Relaxed structures from a DFT study of a regular O atom near the interface of amorphous Al2O3 on amorphous InGa3Zn2O8

They can include metastable forms and reference structures, such as a clean host or a free molecule. Learned potentials proposed many of the starting structures, and made any amorphous part.

A reaction's end (Al52Ga30HIn10O158Zn20, charge +1), relaxed in r2SCAN:
271
Lattice="11 0 0 0 11 0 0 0 25.3497" pbc="T T T"
Ga 8.338 3.88 0.216
O 7.857 9.386 0.22
O 0.276 9.907 0.297
In 2.535 3.908 0.401
Zn 7.539 0.326 0.684
Zn 3.601 0.632 0.674
O 5.6 7.207 0.707
Ga 9.574 9.106 0.914
Ga 5.552 5.275 0.952
Ga 3.44 7.358 1.032
O 8.893 5.455 1.142
O 5.801 3.209 1.211
O 3.688 5.471 1.159
In 10.914 6.195 1.157
O 1.49 7.7 1.205
O 2.986 2.279 1.645
O 8.974 2.817 1.618
Zn 10.924 2.888 1.66
O 3.257 10.062 1.733
O 0.355 1.009 1.776
Zn 1.408 9.652 1.922
O 8.979 10.557 2.145
O 6.278 0.356 2.174
O 0.678 4.527 2.326
O 9.84 7.786 2.296
Ga 6.074 2.098 2.603
Zn 8.235 6.38 2.743
O 6.023 5.543 2.806
O 3.917 7.779 2.829
O 7.243 7.989 3.129
Ga 10.277 0.403 3.16
Zn 8.71 3.678 3.272
Ga 2.859 1.981 3.42
Ga 5.599 7.303 3.438
In 7.266 10.004 3.449
Ga 3.78 9.716 3.454
H 3.252 6.329 3.597
O 0.346 9.839 3.62
O 4.668 2.525 3.845
Zn 4.814 4.533 3.864
Ga 10.605 8.109 3.941
O 7.278 2.47 3.962
Ga 1.233 4.889 4.022
O 2.849 0.318 4.121
O 0.866 6.786 4.121
O 3.128 5.566 4.228
O 10.009 1.864 4.336
O 8.703 5.234 4.319
O 5.382 9.726 4.37
O 1.986 3.142 4.519
O 8.614 10.682 4.933
Zn 1.587 10.362 5.138
Ga 8.267 1.505 5.221
O 2.953 8.897 5.152
O 5.298 7.211 5.299
Zn 2.231 7.16 5.479
Ga 5.452 2.41 5.562
O 5.828 4.245 5.617
O 9.855 8.004 5.591
O 0.486 4.678 5.78
Zn 10.554 2.975 5.925
Ga 4.694 8.863 5.986
O 6.61 1.112 6.129
In 7.748 4.972 6.18
Zn 10.591 6.333 6.447
O 8.66 2.856 6.542
Zn 4.806 5.811 6.479
In 2.318 3.701 6.575
O 4.016 2.416 6.74
In 9.055 9.575 6.697
O 0.479 10.305 6.667
O 4.53 10.43 7.03
O 1.306 7.148 7.213
O 7.027 9.142 7.213
O 0.865 2.395 7.443
O 3.277 5.266 7.431
O 9.156 5.659 7.469
Ga 6.296 10.812 7.47
Zn 1.463 0.529 7.799
O 6.279 5.877 7.756
Ga 0.784 8.783 7.759
O 4.191 8.023 7.868
O 8.806 0.217 8.133
O 10.069 8.763 8.436
Ga 4.428 1.924 8.45
In 8.054 2.212 8.546
O 6.119 1.223 8.731
Zn 2.871 6.687 8.73
Ga 3.84 9.777 8.703
In 6.163 7.81 8.795
O 3.129 0.75 8.901
O 1.983 9.555 8.862
Ga 5.662 4.811 9.194
Ga 0.402 2.707 9.256
Zn 8.871 5.113 9.28
O 7.25 3.962 9.375
O 9.698 3.203 9.553
O 4.452 3.392 9.56
O 5.521 9.748 9.599
O 0.255 0.847 9.723
O 1.631 3.964 9.799
Ga 9.57 10.956 9.843
Ga 9.488 7.911 9.945
O 4.844 6.269 10.004
O 7.77 7.305 9.984
Zn 1.923 0.059 10.397
O 10.096 6.244 10.361
Zn 6.304 0.256 10.599
O 8.205 1.034 10.597
O 2.063 6.946 10.556
Ga 3.093 3.369 10.821
O 9.808 9.48 10.984
In 0.752 5.391 11.21
O 3.045 9.789 11.261
O 2.459 1.765 11.482
In 9.171 2.63 11.705
Zn 7.874 6.327 11.768
Ga 4.471 6.366 11.821
Ga 2.206 8.295 11.859
O 3.553 4.675 12.047
O 5.308 1.062 12.052
O 0.034 3.539 12.073
O 8.248 4.495 12.16
O 6.108 6.931 12.417
Zn 3.697 0.149 12.521
O 10.302 1.055 12.796
Ga 1.076 1.56 12.769
Ga 9.882 9.138 12.856
O 3.491 7.485 12.958
O 8.527 7.871 12.952
O 0.653 8.351 12.967
O 0.683 5.672 13.294
Ga 6.199 1.887 13.402
O 1.982 0.048 13.454
O 8.046 2.127 13.616
O 6.007 3.702 13.638
Ga 6.774 8.272 13.551
Zn 4.118 4.12 13.782
Al 7.849 4.115 13.838
O 6.588 10.071 13.757
Al 0.196 4.086 13.877
O 1.414 2.792 14.025
Al 0.737 7.098 14.273
O 9.739 10.042 14.446
Ga 9.468 0.956 14.581
O 9.557 4.035 14.589
O 7.522 5.636 14.782
Al 3.774 7.533 14.817
O 4.23 5.73 14.988
O 5.541 1.387 15.109
O 5.795 7.642 15.082
O 3.428 9.338 15.068
Al 2.052 10.496 15.111
O 2.127 6.853 15.268
O 10.368 7.311 15.325
Al 6.507 10.869 15.305
O 3.338 3.456 15.517
Al 5.902 5.818 15.615
Al 8.808 6.519 15.723
Al 1.539 2.532 15.806
O 0.871 4.327 15.813
Al 2.568 5.169 15.846
O 8.097 0.397 15.904
O 10.588 1.928 15.865
O 2.356 0.97 16.02
Al 9.997 9.021 15.967
O 0.74 9.674 16.016
O 8.305 8.241 16.074
Al 4.841 2.72 16.17
Al 9.858 3.582 16.374
O 5.872 4.152 16.462
O 5.792 9.828 16.507
Al 6.642 8.24 16.737
Al 4.126 9.388 16.723
O 8.165 2.896 16.948
O 9.056 5.208 16.922
O 4.112 7.671 16.994
O 6.746 6.399 17.17
Al 7.385 4.45 17.359
Al 8.053 1.234 17.474
O 2.662 5.328 17.593
O 2.981 10.224 17.642
O 4.407 1.972 17.661
O 1.65 2.602 17.744
Al 1.231 9.654 17.75
Al 2.783 1.051 17.905
Al 2.952 7.002 18.143
O 10.277 9.152 18.068
O 10.429 3.501 18.175
O 1.493 7.989 18.224
O 6.629 0.64 18.327
Al 1.299 4.363 18.35
O 9.464 0.846 18.468
Al 0.027 1.831 18.513
O 6.945 8.567 18.461
O 1.004 0.245 18.557
O 0.227 5.76 18.58
Al 9.566 5.091 18.94
Al 7.347 6.864 18.932
Al 10.854 7.466 18.945
O 7.61 4.811 19.077
O 9.097 6.9 19.067
Al 5.234 1.584 19.213
Al 9.553 10.275 19.328
Al 6.474 10.088 19.384
O 4.82 9.376 19.648
O 3.492 0.968 19.665
O 3.553 6.821 19.773
O 6.067 2.935 20.127
O 1.986 4.265 20.067
O 6.057 6.467 20.088
O 0.576 1.925 20.226
O 8.062 10.113 20.219
Al 1.09 0.178 20.46
Al 6.244 4.725 20.52
O 5.809 0.486 20.623
Al 5.002 7.857 20.642
O 2.204 9.768 20.585
O 9.883 4.729 20.662
O 0.283 7.527 20.669
Al 3.881 10.502 20.671
Al 3.038 5.518 20.823
O 10.546 10.343 20.751
Al 1.4 3.048 21.24
O 4.466 4.619 21.383
Al 6.671 1.839 21.48
Al 0.134 5.855 21.526
Al 1.825 8.176 21.529
O 6.35 8.613 21.607
O 1.888 6.266 21.927
O 3.682 8.216 21.89
Al 7.707 9.6 21.884
O 8.351 2.363 21.967
O 7.282 4.897 22.026
Al 8.972 4.233 22.137
O 1.096 0.435 22.261
O 2.774 2.467 22.255
O 0.487 3.983 22.386
O 4.007 10.953 22.481
Al 10.725 10.2 22.577
Al 4.223 3.406 22.652
O 9.196 9.08 22.706
O 5.713 2.47 22.843
O 9.867 6.048 22.761
O 7.203 0.123 22.854
Al 2.569 0.838 23.042
O 0.916 8.856 23.038
Al 6.652 5.782 23.436
O 5.078 6.406 23.423
Al 8.541 1.383 23.46
Al 9.319 7.493 23.526
Al 4.281 7.923 23.496
Al 5.467 10.824 23.52
O 10.037 0.49 23.883
O 9.324 3.774 23.944
O 7.655 7.129 24.035
Al 0.09 3.96 24.062
O 5.452 9.164 24.143
O 4.109 3.499 24.415
O 2.156 0.548 24.697
O 2.958 8.03 24.662
Al 5.755 2.619 24.766
O 6.679 4.59 24.816
Al 1.138 8.407 24.782
O 5.183 0.877 24.911
O 7.589 1.942 24.868
O 0.973 5.162 24.985
O 10.336 7.724 24.97
O 0.568 2.6 25.087
Al 6.645 8.211 25.055
Al 0.451 0.755 25.241

A reaction's end (Al52Ga30HIn10O158Zn20, charge +1), relaxed in r2SCAN:
271
Lattice="11 0 0 0 11 0 0 0 25.3497" pbc="T T T"
Ga 8.347 3.918 0.219
O 7.852 9.37 0.243
In 2.505 3.902 0.348
O 0.274 9.911 0.284
Zn 7.542 0.319 0.706
Zn 3.578 0.734 0.673
O 5.593 7.206 0.715
Ga 5.547 5.255 0.936
Ga 9.576 9.1 0.936
Ga 3.456 7.395 0.957
O 8.893 5.49 1.139
O 5.776 3.206 1.211
O 3.656 5.491 1.159
In 10.925 6.209 1.206
O 1.514 7.728 1.194
O 8.96 2.833 1.597
Zn 10.912 2.875 1.646
O 0.331 1.001 1.748
O 2.949 2.358 1.676
O 3.25 10.21 1.776
Zn 1.426 9.71 1.901
O 8.971 10.561 2.146
O 6.265 0.341 2.2
O 9.859 7.797 2.337
O 0.604 4.503 2.361
Ga 6.093 2.098 2.606
H 3.239 5.367 2.721
O 3.946 7.914 2.711
O 6.058 5.567 2.759
Zn 8.258 6.384 2.774
Ga 10.275 0.402 3.16
O 7.257 7.986 3.211
Zn 8.756 3.68 3.273
Ga 5.588 7.33 3.329
Ga 2.864 2.085 3.46
Ga 3.841 9.958 3.479
In 7.285 10.012 3.491
O 0.363 9.85 3.604
O 3.156 5.27 3.725
O 4.699 2.524 3.863
O 7.316 2.481 3.929
Zn 5.001 4.53 3.932
O 0.939 6.747 4.008
Ga 10.678 8.095 3.978
Ga 1.194 4.83 4.061
O 2.86 0.436 4.19
Zn 2.783 7.239 4.212
O 10.029 1.886 4.308
O 8.71 5.231 4.329
O 5.404 9.707 4.416
O 1.907 3.097 4.622
O 8.668 10.7 4.926
O 2.912 8.981 5.022
O 4.921 7.138 5.122
Zn 1.563 10.412 5.129
Ga 8.291 1.528 5.209
Ga 5.431 2.395 5.598
O 9.973 8.006 5.642
O 5.874 4.223 5.668
O 0.511 4.697 5.833
Zn 10.611 2.947 5.93
Ga 4.546 8.836 5.991
O 6.62 1.097 6.073
In 7.817 4.962 6.229
O 8.697 2.855 6.529
Zn 4.797 5.838 6.487
Zn 10.728 6.351 6.576
In 2.327 3.734 6.666
In 9.12 9.596 6.704
O 0.504 10.3 6.683
O 4.013 2.401 6.77
O 4.516 10.434 7.013
O 7.086 9.15 7.211
Ga 6.298 10.794 7.393
O 0.874 2.39 7.471
O 9.209 5.69 7.498
O 1.302 7.076 7.462
O 3.46 5.131 7.615
O 6.311 5.957 7.682
Zn 1.488 0.523 7.824
O 4.217 8.028 7.801
Ga 0.823 8.757 7.764
O 8.858 0.256 8.094
Ga 4.459 1.915 8.479
In 8.066 2.2 8.541
O 10.1 8.875 8.504
O 6.142 1.175 8.691
Zn 2.836 6.696 8.689
Ga 3.86 9.784 8.707
In 6.194 7.823 8.789
O 3.158 0.751 8.932
O 2.012 9.577 8.859
Ga 5.602 4.827 9.085
O 7.221 3.989 9.205
Ga 0.39 2.698 9.282
Zn 8.87 5.123 9.295
O 9.684 3.208 9.567
O 4.513 3.349 9.623
O 5.514 9.713 9.617
O 0.264 0.842 9.745
O 1.645 3.943 9.798
Ga 9.596 10.907 9.801
Ga 9.521 7.903 9.95
O 4.877 6.29 9.964
O 7.804 7.282 9.971
Zn 1.934 0.053 10.409
O 10.135 6.242 10.369
Zn 6.327 0.233 10.582
O 8.224 1.002 10.573
O 2.158 6.924 10.621
Ga 3.109 3.353 10.824
O 9.796 9.468 11.013
In 0.794 5.391 11.21
O 3.046 9.786 11.283
O 2.47 1.759 11.505
In 9.175 2.601 11.701
Zn 7.844 6.314 11.758
Ga 4.426 6.386 11.768
Ga 2.209 8.302 11.898
O 5.322 1.043 12.035
O 3.541 4.681 12.037
O 0.033 3.536 12.059
O 8.226 4.472 12.136
O 6.078 6.929 12.392
Zn 3.706 0.148 12.525
O 10.303 1.057 12.814
Ga 1.081 1.55 12.777
Ga 9.863 9.114 12.867
O 3.499 7.487 12.984
O 8.51 7.842 12.969
O 0.647 8.343 12.987
O 0.69 5.66 13.301
Ga 6.193 1.877 13.391
O 1.986 0.042 13.463
Ga 6.748 8.256 13.533
O 8.039 2.118 13.61
O 5.999 3.691 13.643
Zn 4.118 4.137 13.77
Al 7.841 4.103 13.823
O 6.575 10.055 13.755
Al 0.181 4.074 13.853
O 1.395 2.788 14.034
Al 0.736 7.085 14.281
O 9.728 10.032 14.45
Ga 9.464 0.948 14.584
O 9.551 4.027 14.579
O 7.515 5.621 14.777
Al 3.771 7.524 14.826
O 4.222 5.72 15.002
O 5.53 1.375 15.099
O 5.79 7.63 15.082
O 3.417 9.33 15.08
Al 2.043 10.487 15.116
O 2.122 6.842 15.284
O 10.363 7.301 15.328
Al 6.498 10.859 15.297
O 3.327 3.448 15.51
Al 5.897 5.804 15.612
Al 8.801 6.511 15.711
Al 1.525 2.523 15.81
O 0.856 4.314 15.842
Al 2.561 5.154 15.848
O 8.086 0.391 15.9
O 10.58 1.918 15.878
O 2.345 0.962 16.027
Al 9.989 9.011 15.965
O 0.729 9.669 16.023
O 8.3 8.23 16.078
Al 4.832 2.712 16.158
Al 9.865 3.584 16.369
O 5.867 4.138 16.462
O 5.785 9.823 16.506
Al 6.633 8.231 16.727
Al 4.118 9.385 16.728
O 8.168 2.891 16.943
O 9.053 5.204 16.918
O 4.111 7.668 16.999
O 6.74 6.389 17.167
Al 7.384 4.441 17.351
Al 8.051 1.231 17.465
O 2.658 5.318 17.595
O 4.399 1.964 17.654
O 2.974 10.218 17.653
O 1.642 2.591 17.752
Al 1.223 9.648 17.755
Al 2.775 1.047 17.905
Al 2.944 6.994 18.134
O 10.269 9.143 18.077
O 10.42 3.496 18.182
O 1.486 7.982 18.226
O 6.625 0.642 18.323
Al 1.289 4.356 18.341
O 9.451 0.838 18.474
Al 0.016 1.825 18.514
O 6.937 8.562 18.453
O 0.992 0.238 18.564
O 0.221 5.753 18.591
Al 9.559 5.082 18.94
Al 7.342 6.859 18.918
Al 10.844 7.461 18.942
O 7.604 4.799 19.073
O 9.088 6.891 19.068
Al 5.225 1.582 19.206
Al 9.539 10.266 19.331
Al 6.469 10.09 19.363
O 4.821 9.376 19.647
O 3.486 0.967 19.666
O 3.55 6.816 19.763
O 6.052 2.934 20.126
O 1.982 4.259 20.064
O 6.054 6.464 20.078
O 0.563 1.922 20.232
O 8.045 10.091 20.222
Al 1.075 0.175 20.461
Al 6.239 4.723 20.506
O 5.803 0.484 20.619
Al 4.995 7.85 20.623
O 2.194 9.769 20.585
O 9.868 4.727 20.669
O 0.268 7.528 20.668
Al 3.874 10.499 20.667
Al 3.029 5.517 20.813
O 10.529 10.342 20.756
Al 1.393 3.048 21.238
O 4.461 4.629 21.386
Al 6.657 1.837 21.473
Al 0.124 5.856 21.523
Al 1.812 8.174 21.521
O 6.328 8.584 21.635
O 1.881 6.268 21.918
O 3.673 8.213 21.869
Al 7.685 9.582 21.886
O 8.336 2.358 21.971
O 7.268 4.897 22.022
Al 8.951 4.221 22.131
O 1.086 0.427 22.265
O 2.77 2.466 22.255
O 0.493 3.992 22.388
O 3.999 10.947 22.483
Al 4.218 3.408 22.643
Al 10.707 10.195 22.575
O 9.179 9.076 22.715
O 5.705 2.468 22.842
O 9.876 6.051 22.775
O 7.187 0.112 22.855
Al 2.561 0.836 23.036
O 0.897 8.85 23.032
Al 6.642 5.786 23.428
Al 8.518 1.368 23.461
O 5.069 6.414 23.459
Al 9.319 7.492 23.54
Al 4.293 7.945 23.463
Al 5.456 10.833 23.529
O 10.024 0.491 23.879
O 9.306 3.785 23.939
O 7.65 7.122 24.038
Al 0.068 3.994 24.055
O 5.45 9.173 24.155
O 4.112 3.524 24.41
O 2.956 8.064 24.622
O 2.146 0.578 24.696
Al 5.764 2.62 24.762
O 6.674 4.586 24.811
Al 1.122 8.416 24.776
O 5.162 0.895 24.912
O 7.575 1.923 24.87
O 0.957 5.184 24.998
O 10.331 7.723 24.99
O 0.56 2.62 25.067
Al 6.644 8.208 25.052
Al 0.431 0.764 25.22

A reaction's end (Al52Ga30HIn10O158Zn20, charge +1), relaxed in r2SCAN:
271
Lattice="11 0 0 0 11 0 0 0 25.3497" pbc="T T T"
Ga 8.353 3.905 0.232
O 7.836 9.366 0.259
O 0.299 9.905 0.306
In 2.507 3.846 0.385
Zn 7.469 0.307 0.676
Zn 3.617 0.639 0.688
O 5.536 7.193 0.745
Ga 3.449 7.259 0.877
Ga 9.58 9.103 0.926
Ga 5.526 5.198 0.99
O 3.661 5.412 1.133
O 8.912 5.487 1.145
O 5.789 3.187 1.215
In 10.948 6.188 1.173
O 1.534 7.692 1.159
O 8.985 2.852 1.631
O 2.997 2.265 1.672
Zn 10.931 2.907 1.708
O 0.359 1.025 1.764
O 3.314 10.084 1.796
Zn 1.467 9.627 1.899
O 9 10.545 2.146
O 6.269 0.365 2.214
O 9.892 7.787 2.324
O 0.734 4.54 2.353
Ga 6.042 2.116 2.642
O 5.94 5.492 2.837
Zn 8.317 6.411 2.777
O 3.87 7.703 2.756
O 7.222 7.981 3.047
Ga 10.305 0.392 3.149
Zn 8.683 3.684 3.298
H 3.138 7.317 3.268
Ga 5.615 7.257 3.416
In 7.314 9.995 3.443
Ga 2.823 2.035 3.455
Ga 3.838 9.938 3.526
O 0.411 9.849 3.599
O 4.641 2.57 3.881
Ga 10.744 8.09 3.938
O 7.274 2.459 3.976
Zn 4.715 4.605 3.992
O 1.093 6.834 3.981
Ga 1.297 4.895 4.072
O 2.879 0.394 4.213
O 10.008 1.846 4.303
O 8.698 5.25 4.33
O 5.436 9.699 4.354
O 1.776 3.026 4.543
O 3.095 5.301 4.852
O 8.643 10.661 4.944
O 3 8.9 5.069
Zn 1.608 10.342 5.147
Ga 8.304 1.502 5.228
O 5.263 7.208 5.236
Zn 2.357 7.108 5.48
Ga 5.484 2.432 5.583
O 9.996 7.993 5.587
O 5.886 4.247 5.667
O 0.496 4.739 5.805
Zn 10.678 2.952 5.85
Ga 4.724 8.852 5.985
O 6.646 1.124 6.138
In 7.789 4.967 6.235
O 8.747 2.845 6.525
In 2.426 3.853 6.543
Zn 4.809 5.838 6.467
Zn 10.641 6.343 6.548
O 4.03 2.431 6.742
In 9.09 9.537 6.698
O 0.546 10.297 6.698
O 4.554 10.438 6.988
O 1.429 7.113 7.212
O 7.042 9.131 7.172
O 0.935 2.48 7.43
O 9.174 5.701 7.518
Ga 6.323 10.804 7.454
O 6.31 5.979 7.708
Zn 1.469 0.61 7.759
O 3.584 5.112 7.774
O 4.212 8.028 7.8
Ga 0.859 8.753 7.764
O 8.804 0.183 8.132
O 10.124 8.671 8.385
Ga 4.418 1.915 8.455
In 8.036 2.212 8.509
O 6.111 1.194 8.722
Ga 3.851 9.781 8.658
Zn 2.949 6.697 8.803
In 6.183 7.817 8.795
O 3.123 0.71 8.862
O 2.028 9.47 8.92
Ga 5.469 4.815 9.01
Ga 0.374 2.748 9.217
O 7.135 3.983 9.156
Zn 8.77 5.117 9.3
O 9.656 3.212 9.549
O 5.511 9.736 9.579
O 0.254 0.868 9.675
O 4.48 3.293 9.662
O 1.609 3.968 9.828
Ga 9.57 10.98 9.846
Ga 9.514 7.901 9.926
O 4.843 6.297 9.996
O 7.783 7.346 9.996
Zn 1.912 0.034 10.364
O 10.05 6.22 10.395
Zn 6.279 0.26 10.586
O 8.191 1.038 10.587
O 2.037 6.946 10.573
Ga 3.071 3.351 10.838
O 9.838 9.482 10.954
In 0.732 5.388 11.216
O 3.027 9.801 11.296
O 2.436 1.74 11.481
In 9.16 2.62 11.699
Zn 7.888 6.331 11.757
Ga 4.484 6.351 11.816
Ga 2.208 8.292 11.867
O 3.54 4.675 12.05
O 5.301 1.042 12.063
O 0.011 3.531 12.082
O 8.21 4.476 12.139
O 6.118 6.914 12.424
Zn 3.672 0.161 12.531
O 10.286 1.036 12.782
Ga 1.059 1.548 12.767
Ga 9.887 9.14 12.837
O 8.532 7.875 12.948
O 3.5 7.475 12.956
O 0.649 8.345 12.974
O 0.672 5.662 13.302
Ga 6.191 1.875 13.404
O 1.96 0.048 13.474
Ga 6.775 8.263 13.547
O 8.038 2.118 13.617
O 5.997 3.689 13.656
Zn 4.109 4.116 13.778
Al 7.836 4.109 13.829
O 6.588 10.059 13.766
Al 0.181 4.074 13.873
O 1.398 2.781 14.026
Al 0.729 7.09 14.274
O 9.734 10.036 14.436
Ga 9.456 0.947 14.574
O 9.543 4.03 14.586
O 7.516 5.628 14.782
Al 3.768 7.524 14.807
O 4.222 5.721 14.993
O 5.535 1.377 15.116
O 5.788 7.634 15.082
O 3.411 9.326 15.074
Al 2.037 10.487 15.121
O 2.121 6.844 15.268
O 10.361 7.302 15.33
Al 6.5 10.859 15.309
O 3.327 3.446 15.516
Al 5.895 5.808 15.613
Al 8.801 6.51 15.723
Al 1.528 2.52 15.805
O 0.857 4.314 15.824
Al 2.558 5.158 15.842
O 8.093 0.383 15.908
O 10.576 1.918 15.864
O 2.347 0.96 16.032
Al 9.985 9.015 15.951
O 0.722 9.669 16.028
O 8.297 8.234 16.075
Al 4.833 2.713 16.169
Al 9.854 3.576 16.371
O 5.864 4.144 16.468
O 5.78 9.822 16.512
Al 6.629 8.231 16.731
Al 4.113 9.379 16.724
O 8.161 2.888 16.948
O 9.052 5.2 16.925
O 4.113 7.664 17.002
O 6.742 6.39 17.169
Al 7.38 4.441 17.357
Al 8.053 1.227 17.47
O 2.653 5.318 17.59
O 4.399 1.967 17.665
O 2.971 10.213 17.651
O 1.64 2.591 17.751
Al 1.218 9.645 17.761
Al 2.776 1.043 17.909
Al 2.946 6.99 18.136
O 10.274 9.142 18.091
O 10.419 3.492 18.181
O 1.488 7.978 18.229
O 6.626 0.64 18.327
Al 1.293 4.353 18.349
O 9.454 0.837 18.48
Al 0.018 1.824 18.52
O 6.936 8.559 18.457
O 0.994 0.238 18.57
O 0.223 5.749 18.598
Al 9.56 5.08 18.942
Al 7.343 6.856 18.921
Al 10.844 7.46 18.944
O 7.603 4.799 19.079
O 9.09 6.889 19.065
Al 5.228 1.581 19.216
Al 9.543 10.265 19.338
Al 6.47 10.089 19.365
O 4.822 9.375 19.648
O 3.49 0.961 19.671
O 3.56 6.803 19.761
O 6.059 2.932 20.137
O 1.99 4.252 20.066
O 6.064 6.465 20.092
O 0.565 1.922 20.236
O 8.047 10.084 20.224
Al 1.076 0.176 20.47
Al 6.244 4.722 20.523
O 5.811 0.482 20.626
Al 4.998 7.849 20.62
O 2.192 9.768 20.588
O 9.867 4.729 20.672
O 0.262 7.532 20.671
Al 3.873 10.492 20.672
Al 3.034 5.511 20.819
O 10.527 10.351 20.768
Al 1.397 3.046 21.243
O 4.463 4.621 21.399
Al 6.67 1.833 21.48
Al 0.117 5.861 21.524
Al 1.809 8.172 21.519
O 6.318 8.595 21.647
O 1.877 6.266 21.912
O 3.673 8.21 21.858
Al 7.688 9.581 21.89
O 8.348 2.357 21.981
O 7.272 4.892 22.042
Al 8.962 4.226 22.145
O 1.091 0.428 22.275
O 2.771 2.459 22.258
O 0.484 3.983 22.388
O 4.005 10.94 22.49
Al 10.709 10.198 22.584
Al 4.223 3.393 22.654
O 9.177 9.072 22.722
O 5.713 2.453 22.849
O 9.861 6.052 22.774
O 7.202 0.11 22.862
Al 2.567 0.831 23.047
O 0.898 8.853 23.028
Al 4.304 7.941 23.446
Al 8.536 1.372 23.473
Al 6.642 5.774 23.454
O 5.071 6.408 23.457
Al 9.302 7.489 23.548
Al 5.471 10.814 23.521
O 10.037 0.486 23.898
O 9.321 3.778 23.954
Al 0.085 3.972 24.062
O 7.641 7.117 24.072
O 5.449 9.16 24.166
O 4.111 3.47 24.419
O 2.954 8.037 24.589
O 2.17 0.557 24.713
Al 5.766 2.603 24.769
O 6.678 4.585 24.839
Al 1.129 8.409 24.761
O 5.207 0.855 24.928
O 7.59 1.933 24.879
O 0.978 5.169 24.981
O 10.33 7.731 24.984
O 0.581 2.614 25.093
Al 6.62 8.19 25.092
Al 0.456 0.762 25.25
